Relaxed structures: amorphous Sn58Zn22Hf14Si6 oxide

A learned potential made each cell by melting and quenching, and DFT then relaxed it at 0 K.

A cell of the glass, with its volume free (Hf5O64Si2Sn21Zn8), relaxed in r2SCAN+rVV10:
100
Lattice="10.8027 0 0 0 10.8027 0 0 0 10.8027" pbc="T T T"
Zn 0.64 0.635 0.047
O 1.734 4.82 0.128
O 4.944 7.166 0.051
O 9.948 6.364 0.185
O 1.912 7.866 0.275
Sn 3.091 6.31 0.414
Sn 5.491 0.245 0.523
Hf 6.476 3.413 0.553
Si 9.437 7.843 0.597
O 1.764 2.226 0.712
O 7.823 7.792 0.659
O 8.366 4.164 0.999
O 4.439 3.309 1.144
Zn 0.448 3.693 1.158
O 6.771 1.569 1.353
O 1.401 10.691 1.625
Hf 6.178 7.482 1.654
O 5.943 9.476 1.754
O 10.17 8.267 2.003
Sn 1.444 8.768 1.974
O 4.179 0.555 2.067
O 4.048 5.994 2.258
O 6.336 4.401 2.351
O 3.404 8.611 2.54
Hf 2.414 1.489 2.557
O 10.193 3.341 2.727
Sn 8.45 4.731 2.925
O 1.471 6.905 3.044
O 2.465 3.56 3.113
Sn 4.455 4.11 3.085
O 7.527 6.618 3.078
Sn 4.654 9.896 3.407
Zn 6.803 1.624 3.603
O 9.999 5.664 3.812
O 5.494 7.948 3.788
O 0.905 1.289 3.89
O 4.973 2.39 3.879
Sn 3.373 7.021 3.903
O 0.772 9.245 3.933
Sn 10.471 7.57 4.041
Zn 1.001 4.628 4.086
O 3.119 0.237 4.301
O 8.403 0.751 4.325
Sn 9.903 2.129 4.392
O 8.049 3.382 4.352
O 5.756 0.109 4.648
O 8.845 8.622 4.748
O 4.951 5.221 4.789
Sn 7.127 7.567 4.927
O 2.422 5.776 5.259
O 3.246 8.384 5.324
Sn 1.337 10.564 5.29
O 0.201 3.441 5.48
Hf 4.423 1.416 5.617
Zn 6.698 4.324 5.678
O 10.367 0.553 5.921
O 3.26 3.066 5.942
O 7.722 5.982 5.926
O 0.174 7.057 5.937
Sn 8.596 10.345 6.049
O 6.14 2.521 6.193
O 6.836 9.152 6.247
Sn 3.804 4.856 6.541
Zn 9.512 6.067 6.628
O 2.41 0.874 6.653
Sn 2.118 7.434 6.722
O 1.305 9.296 6.885
Hf 1.371 2.777 7.027
O 4.98 0.642 7.542
O 3.859 6.626 7.49
O 7.766 0.605 7.622
O 1.91 4.581 7.638
O 5.574 4.609 7.556
O 9.281 9.329 7.751
O 10.5 2.299 7.989
Sn 5.812 9.42 8.007
Sn 6.484 2.093 8.083
O 3.865 9.19 8.293
O 9.758 5.449 8.357
O 6.532 7.632 8.436
Sn 3.068 0.198 8.55
O 1.212 7.23 8.538
Sn 0.228 8.953 8.606
O 2.553 2.238 8.724
Sn 5.403 6.13 8.944
Zn 0.849 5.36 9.122
O 8.081 2.941 9.179
Si 9.652 2.373 9.327
O 1.286 10.472 9.315
Zn 8.505 10.355 9.363
O 5.462 2.611 9.711
O 6.55 10.342 9.725
O 3.936 5.017 9.837
Sn 8.792 5.067 10.013
O 6.802 5.201 10.11
O 9.635 0.991 10.175
O 10.309 3.606 10.198
O 3.836 0.673 10.335
Sn 3.288 3.073 10.333
O 9.872 8.984 10.308

A cell of the glass, with its volume free (Hf5O64Si2Sn21Zn8), relaxed in r2SCAN+rVV10:
100
Lattice="10.8075 0 0 0 10.8075 0 0 0 10.8075" pbc="T T T"
O 6.459 3.609 0.038
O 1.979 8.037 0.184
O 5.998 0.942 0.297
O 0.888 0.018 0.419
O 3.386 10.374 0.848
O 3.638 4.207 0.895
Zn 9.507 8.428 0.899
O 4.8 7.086 1.026
Sn 6.479 8.313 0.991
Sn 7.9 0.968 1.199
Sn 5.133 2.663 1.198
O 7.965 9.647 1.193
O 1.363 2.608 1.302
Sn 7.777 4.672 1.266
O 9.065 3.049 1.4
Sn 3.46 8.489 1.517
O 7.777 6.927 1.623
Hf 1.957 0.734 1.902
Sn 10.791 4.09 1.943
O 1.04 5.919 1.967
O 6.007 4.472 2.348
O 3.763 1.909 2.443
O 6.642 1.991 2.467
O 5.22 9.202 2.518
Zn 2.861 3.672 2.657
O 9.161 5.168 2.757
O 10.305 7.988 2.773
Si 0.938 7.127 3.038
O 2.217 8.117 2.969
O 8.638 0.653 3.051
O 0.579 0.174 3.253
Zn 9.728 9.976 3.527
O 1.142 3.718 3.632
Sn 8.503 6.966 3.604
O 2.897 10.613 3.603
O 3.601 4.866 3.985
O 6.533 6.665 3.998
Sn 4.766 10.461 4.056
Sn 7.57 1.856 4.27
Sn 5.582 4.924 4.281
O 8.294 8.842 4.379
O 0.9 6.587 4.571
O 5.796 1.048 4.948
O 9.334 2.671 4.922
O 7.045 3.733 5.042
Hf 1.449 10.684 5.104
Sn 1.925 4.742 5.216
O 9.151 6.303 5.353
O 4.581 9.038 5.427
Zn 5.75 7.534 5.537
O 10.219 10.304 5.571
O 0.965 1.652 5.965
Sn 8.912 4.428 5.97
O 7.992 0.61 6.103
O 5.237 5.74 6.101
O 3.172 0.395 6.231
O 1.643 8.922 6.173
O 0.197 4.692 6.269
Sn 8.556 9.354 6.347
Sn 9.882 1.438 6.528
O 3.158 3.82 6.618
O 2.388 6.287 6.604
Hf 0.523 7.09 6.693
O 6.967 8.243 6.819
Zn 6.216 1.002 6.988
Zn 2.544 2.046 7.149
Sn 3.425 9.373 7.124
O 9.606 7.993 7.412
O 9.224 3.053 7.576
O 7.962 5.317 7.606
Sn 3.938 5.548 7.603
O 4.391 7.773 7.979
O 5.18 10.451 8.034
O 6.062 2.493 8.088
O 10.278 0.342 8.182
Zn 0.124 3.893 8.183
O 10.748 5.842 8.394
O 7.891 10.063 8.385
O 1.283 7.923 8.56
Sn 6.175 8.71 8.569
O 1.498 2.68 8.693
Sn 6.989 3.985 8.867
O 2.756 10.306 8.868
O 5.379 5.26 8.975
Hf 8.889 6.663 8.96
Si 9.149 10.672 9.253
O 2.779 5.374 9.433
O 7.294 7.62 9.828
Sn 1.141 9.555 9.766
Hf 4.452 0.22 9.993
O 9.91 9.407 9.965
O 8.318 5.01 10.103
Sn 1.093 6.416 10.067
O 8.73 1.059 10.237
O 3.738 2.044 10.333
Sn 2.24 3.395 10.371
O 5.368 9.226 10.371
O 10.048 6.956 10.627
O 0.561 4.526 10.7
Zn 4.502 5.61 10.668

A cell of the glass, with its volume free (Hf5O64Si2Sn21Zn8), relaxed in r2SCAN+rVV10:
100
Lattice="10.8135 0 0 0 10.8135 0 0 0 10.8135" pbc="T T T"
Sn 9.594 2.294 0.109
O 5.425 1.902 0.245
O 2.225 9.34 0.284
Sn 3.248 2.238 0.403
O 0.242 7.013 0.544
Sn 9.688 5.401 0.587
O 5.517 4.702 0.685
O 8.327 3.871 0.782
Zn 3.609 8.096 0.842
O 5.354 9.167 0.78
O 3.725 0.437 1.216
O 0.045 9.956 1.404
O 1.528 1.822 1.524
O 2.904 6.272 1.636
O 0.592 4.485 1.673
O 5.832 6.896 1.732
O 3.47 3.625 1.774
O 9.24 1.587 1.898
Sn 1.989 10.594 2.072
O 7.824 9.773 2.152
O 9.454 6.171 2.414
Hf 1.027 6.368 2.421
Hf 4.571 5.264 2.456
Hf 6.275 8.751 2.582
Sn 9.523 10.621 2.745
O 2.905 8.945 2.851
Hf 1.795 3.378 3.025
O 0.635 0.009 3.634
O 6.263 4.811 3.731
O 3.068 1.135 3.828
Sn 8.127 5.687 3.798
O 0.786 7.833 3.762
O 3.46 4.28 4.029
O 4.276 6.816 4.027
O 7.035 7.412 4.032
O 5.188 9.646 4.04
O 5.934 1.994 4.056
O 1.154 5.153 4.054
O 9.343 9.099 4.216
O 9.006 3.897 4.286
O 8.607 0.66 4.524
Sn 7.768 2.43 4.624
O 0.92 2.632 4.715
Si 10.338 7.904 4.707
Sn 3.349 8.463 4.763
Sn 4.749 0.556 4.935
Zn 4.921 3.498 4.994
O 9.528 6.537 4.964
Sn 1.594 0.826 5.233
Zn 10.7 4.206 5.428
Sn 5.749 6.538 5.4
Zn 2.71 5.292 5.621
O 3.031 10.174 5.83
Sn 8.972 10.064 6
O 2.353 7.223 6.096
O 10.795 0.129 6.236
O 4.162 2.055 6.161
O 7.391 5.667 6.151
O 4.813 4.995 6.321
O 10.558 8.412 6.251
O 4.979 8.102 6.354
O 6.087 0.124 6.518
O 7.345 2.819 6.526
O 7.783 8.691 6.78
O 0.072 5.59 6.895
Zn 8.781 6.727 6.853
O 2.354 4.05 7.175
O 1.904 1.206 7.411
O 10.443 3.069 7.371
Zn 6.415 4.446 7.42
Sn 0.919 7.367 7.543
O 8.749 0.495 7.579
Sn 5.996 9.203 7.718
Sn 10.652 1.201 7.914
Sn 6.987 1.422 7.942
Hf 3.48 2.578 7.948
Zn 2.647 10.25 8.204
Sn 0.764 4.4 8.392
O 5.511 2.792 8.486
O 9.557 7.092 8.55
O 1.067 9.094 8.599
O 4.303 9.508 8.795
O 1.531 6.157 9.055
O 6.914 7.917 9.138
O 6.764 5.041 9.233
O 6.544 10.689 9.152
O 3.43 1.104 9.454
O 8.02 2.234 9.568
Si 8.525 7.827 9.568
O 2.7 3.645 9.757
O 10.801 1.091 9.865
O 10.392 4.065 10.014
O 4.234 6.916 10.103
O 9.255 9.17 10.052
Zn 2.956 5.543 10.294
Sn 6.586 3.394 10.432
Sn 4.934 10.721 10.42
Sn 6.1 6.49 10.539
Sn 0.365 8.909 10.553
O 8.229 6.744 10.806

A cell of the glass, with its volume free (Hf5O64Si2Sn21Zn8), relaxed in r2SCAN+rVV10:
100
Lattice="10.7385 0 0 0 10.7385 0 0 0 10.7385" pbc="T T T"
Sn 5.426 3.562 0.034
O 0.982 5.703 0.196
Hf 4.516 7.241 0.203
Hf 4.959 10.482 0.235
O 0.957 0.711 0.339
O 6.13 1.599 0.455
O 4.139 5.133 0.513
O 9.154 1.955 0.551
O 6.525 6.447 0.71
O 8.751 9.898 0.893
Sn 7.616 8.269 1.003
Sn 2.334 2.035 1.107
O 5.713 8.787 1.085
O 8.757 5.405 1.171
Sn 0.107 9.891 1.348
Sn 10.601 4.716 1.523
O 4.151 2.925 1.707
O 3.075 6.871 1.727
O 1.681 3.844 1.889
O 6.534 3.757 1.866
O 10.652 8.015 2.092
Si 9.2 1.746 2.152
O 4.756 0.25 2.3
O 1.999 9.596 2.263
Sn 5.903 1.929 2.525
Hf 7.039 5.534 2.577
O 10.344 0.661 2.691
O 9.75 3.166 2.743
Hf 3.484 4.875 2.661
O 7.811 1.163 2.755
O 7.855 7.576 2.849
O 2.274 1.44 3.019
Sn 1.998 7.741 3.14
O 10.542 5.621 3.297
O 5.21 5.891 3.269
Sn 9.632 7.301 3.726
Sn 3.313 10.5 3.687
O 2.343 5.89 4
O 3.605 8.532 4.167
O 8.022 5.32 4.305
Sn 0.724 1.442 4.358
O 6.262 2.191 4.449
O 3.695 3.8 4.422
Zn 9.869 4.194 4.555
O 0.576 8.13 4.558
Zn 7.661 0.734 4.821
Zn 4.729 7.035 4.831
O 0.865 3.308 5.015
O 1.689 10.602 5.041
O 9.674 1.095 5.209
O 4.213 0.608 5.254
O 6.958 9.638 5.279
O 8.99 7.752 5.585
Sn 4.768 2.534 5.76
Hf 2.27 4.694 5.803
O 6.476 7.036 5.906
Si 7.506 8.322 6.034
O 0.349 5.779 6.082
O 8.979 3.842 6.254
Sn 7.348 5.089 6.255
O 3.658 6.197 6.329
O 5.738 4.101 6.521
Sn 0.443 7.83 6.53
Zn 2.929 10.246 6.581
O 3.026 2.968 6.731
O 7.597 0.995 6.872
O 10.326 9.657 7.143
Sn 9.586 0.872 7.191
O 4.652 9.269 7.197
O 2.195 8.438 7.254
Sn 6.193 10.479 7.543
O 4.984 1.403 7.639
O 7.654 8.835 7.608
Sn 10.247 4.57 7.681
Sn 3.914 7.489 7.818
O 8.348 5.767 7.875
O 10.532 2.417 7.968
O 1.566 4.74 7.956
O 2.096 0.431 8.103
O 10.493 7.254 8.333
Sn 3.195 1.999 8.497
Sn 9.395 8.923 8.839
O 9.169 0.187 9.087
O 5.34 7.072 9.119
O 4.075 3.64 9.238
O 2.84 6.769 9.477
O 6.897 4.038 9.625
O 6.377 10.358 9.555
O 9.801 4.382 9.651
Zn 2.016 10.142 9.712
Sn 2.444 4.808 9.797
Zn 10.512 2.246 9.9
Sn 8.109 5.53 9.916
Zn 0.969 7.294 9.903
O 1.707 2.929 10.059
O 8.51 7.583 10.097
O 0.371 9.078 10.19
O 3.612 9.117 10.344
Zn 7.849 0.729 10.444
O 3.538 1.104 10.422

A cell of the glass, with its volume free (Hf5O66Si3Sn21Zn8), relaxed in r2SCAN+rVV10:
103
Lattice="10.8316 0 0 0 10.8316 0 0 0 10.8316" pbc="T T T"
O 1.903 6.126 0.054
O 0.385 3.543 0.515
O 6.118 9.822 0.54
O 6.756 4.027 0.555
O 0.385 8.824 0.642
O 6.16 7.22 0.823
Hf 1.399 1.81 0.852
Si 7.693 2.729 0.897
O 3.59 7.875 0.92
O 9.923 5.734 1.103
Hf 4.756 3.227 1.243
Sn 2.243 9.369 1.205
O 8.571 8.607 1.371
Sn 8.191 6.701 1.567
O 9.591 0.024 1.728
O 6.615 1.775 1.73
O 3.059 2.384 1.827
Sn 2.566 6.262 1.914
O 4.258 5.234 1.974
Sn 5.202 8.661 1.994
Zn 7.614 10.585 2.027
O 8.659 3.193 2.137
O 1.416 0.18 2.156
O 3.855 10.131 2.242
Sn 10.433 4.244 2.395
Sn 10.334 8.852 2.464
O 0.448 2.394 2.75
O 1.497 4.826 2.805
O 1.724 7.924 2.82
O 7.187 5.724 2.911
Zn 3.13 0.701 3.221
O 5.5 3.552 3.197
O 9.627 7.161 3.251
O 6.516 9.509 3.266
Sn 10.212 0.833 3.574
Sn 7.074 2.434 3.695
O 4.713 7.594 3.656
O 8.209 0.789 3.758
Hf 5.399 5.569 3.796
Zn 1.998 3.273 4.027
O 10.592 9.81 4.139
O 9.916 4.752 4.292
Zn 2.812 7.846 4.526
O 3.078 1.797 4.709
O 3.237 5.772 4.661
O 5.976 1.551 5.14
Sn 9.159 6.67 5.087
O 7.276 7.294 5.137
O 10.631 1.804 5.234
O 8.163 2.998 5.229
Sn 6.231 9.018 5.172
O 5.777 4.908 5.609
O 1.522 3.993 5.827
O 4.644 10.222 5.805
Hf 10.092 3.512 5.958
Si 2.364 5.401 6.007
O 2.27 8.782 6.084
O 1.091 6.401 6.161
Sn 4.25 1.379 6.27
O 7.475 10.17 6.276
O 9.883 8.163 6.393
O 5.074 7.853 6.459
Sn 7.487 1.526 6.603
O 9.209 5.416 6.61
Sn 5.495 6.047 7.157
O 3.464 5.637 7.252
Sn 0.868 7.926 7.4
Sn 3.805 9.144 7.401
O 3.348 2.883 7.544
O 8.709 3.015 7.473
O 3.012 0.215 7.642
Sn 8.848 9.444 7.601
O 5.755 1.712 7.673
O 8.913 0.635 7.838
O 0.573 2.324 7.857
O 7.599 7.699 7.979
O 0.178 9.7 8.208
Si 1.957 3.125 8.378
O 6.733 4.967 8.39
Sn 8.646 5.943 8.43
O 2.517 8.06 8.618
O 1.581 4.643 8.743
Sn 1.45 0.31 8.85
O 10.51 6.801 8.876
O 5.2 9.588 8.857
Sn 9.59 2.229 9.05
Zn 4.818 2.844 8.953
O 5.135 6.923 9.107
Zn 3.09 6.232 9.264
O 9.525 4.327 9.417
O 8.351 9.511 9.571
O 2.191 2.219 9.739
Hf 6.623 8.487 9.829
O 10.802 0.903 10.146
O 4.382 4.418 10.224
Sn 0.258 5.287 10.21
Zn 4.733 0.051 10.285
Sn 6.021 5.539 10.291
O 7.873 6.505 10.27
O 8.266 1.943 10.482
O 2.577 10.653 10.5
O 4.915 1.872 10.592
Zn 9.753 10.058 10.738

A cell of the glass, with its volume free (Hf5O64Si2Sn21Zn8), relaxed in r2SCAN+rVV10:
100
Lattice="10.7897 0 0 0 10.7897 0 0 0 10.7897" pbc="T T T"
O 2.473 1.536 0.077
O 5.836 6.379 0.228
O 8.976 2.34 0.34
O 0.953 8.443 0.412
Zn 10.599 9.955 0.396
O 6.263 2.755 1.033
Si 7.798 2.312 1.455
Hf 9.995 4.5 1.523
O 0.873 5.695 1.6
O 2.758 10.371 1.64
O 0.924 3.198 1.828
Sn 2.577 4.549 1.81
O 8.822 6.101 1.788
O 3.203 6.53 1.779
O 10.774 0.284 2.043
Sn 1.756 1.373 2.02
O 3.644 2.737 2
Sn 5.188 6.812 2.058
Sn 1.414 7.569 2.111
O 7.801 0.983 2.355
O 8.361 3.549 2.424
O 4.939 8.801 2.486
Zn 5.398 3.158 2.763
O 8.289 9.135 3.046
O 4.954 5.03 3.203
O 10.61 7.766 3.315
Sn 9.253 0.161 3.426
O 5.224 0.408 3.424
Hf 8.742 7.031 3.446
O 6.664 7.202 3.354
Sn 3.55 9.978 3.514
O 2.31 8.435 3.651
O 2.249 0.769 3.879
O 2.426 4.689 3.895
O 10.124 4.869 3.851
Sn 6.423 9.219 3.892
O 6.579 2.899 4.251
O 9.643 2.017 4.489
Sn 8.406 3.725 4.496
Zn 0.75 8.746 4.886
O 7.981 5.656 4.967
O 10.052 10.058 5.027
Sn 5.754 1.31 5.104
O 4.065 2.609 5.129
Sn 4.205 4.694 5.116
Sn 0.933 5.13 5.124
O 7.373 10.742 5.064
O 4.732 9.397 5.175
Zn 2.481 1.645 5.595
O 4.713 6.757 5.616
O 7.583 8.161 5.628
O 1.001 6.949 5.785
O 2.267 9.663 5.996
Sn 6.635 6.439 6.265
Sn 10.026 2.14 6.511
O 8.191 3.15 6.464
O 0.127 3.961 6.477
O 5.772 4.568 6.534
O 2.762 4.775 6.511
Sn 8.609 9.691 6.518
Hf 3.665 8.29 6.718
O 1.046 1.235 6.76
O 5.704 1.388 7.034
O 9.103 0.639 7.345
O 10.281 8.932 7.366
Zn 0.297 7.179 7.598
Sn 1.123 10.122 7.66
Sn 6.556 3.116 7.85
O 9.606 5.912 7.911
O 4.923 9.11 7.991
O 1.981 8.314 8.075
O 6.825 6.901 8.218
O 4.031 6.606 8.308
O 7.702 9.687 8.392
Zn 5.869 0.045 8.529
Hf 3.241 4.749 8.53
O 9.99 2.648 8.566
Sn 0.036 4.453 8.631
O 2.719 0.103 8.669
O 1.744 3.408 8.738
O 4.7 3.29 8.836
O 1.468 5.875 8.97
O 7.113 1.604 9.097
Zn 1.467 1.641 9.182
O 7.319 4.301 9.228
O 0.162 0.147 9.413
Hf 8.966 1.123 9.445
Sn 8.252 5.968 9.443
Sn 5.278 7.645 9.506
Zn 2.008 7.507 9.846
Si 7.902 9.097 9.929
O 8.765 7.742 10.098
O 4.974 0.669 10.307
O 9.828 4.918 10.363
O 3.651 8.397 10.496
O 6.387 9.018 10.451
Sn 3.351 10.358 10.501
Sn 4.444 2.573 10.748
O 3.437 4.387 10.748
O 8.726 10.263 10.718
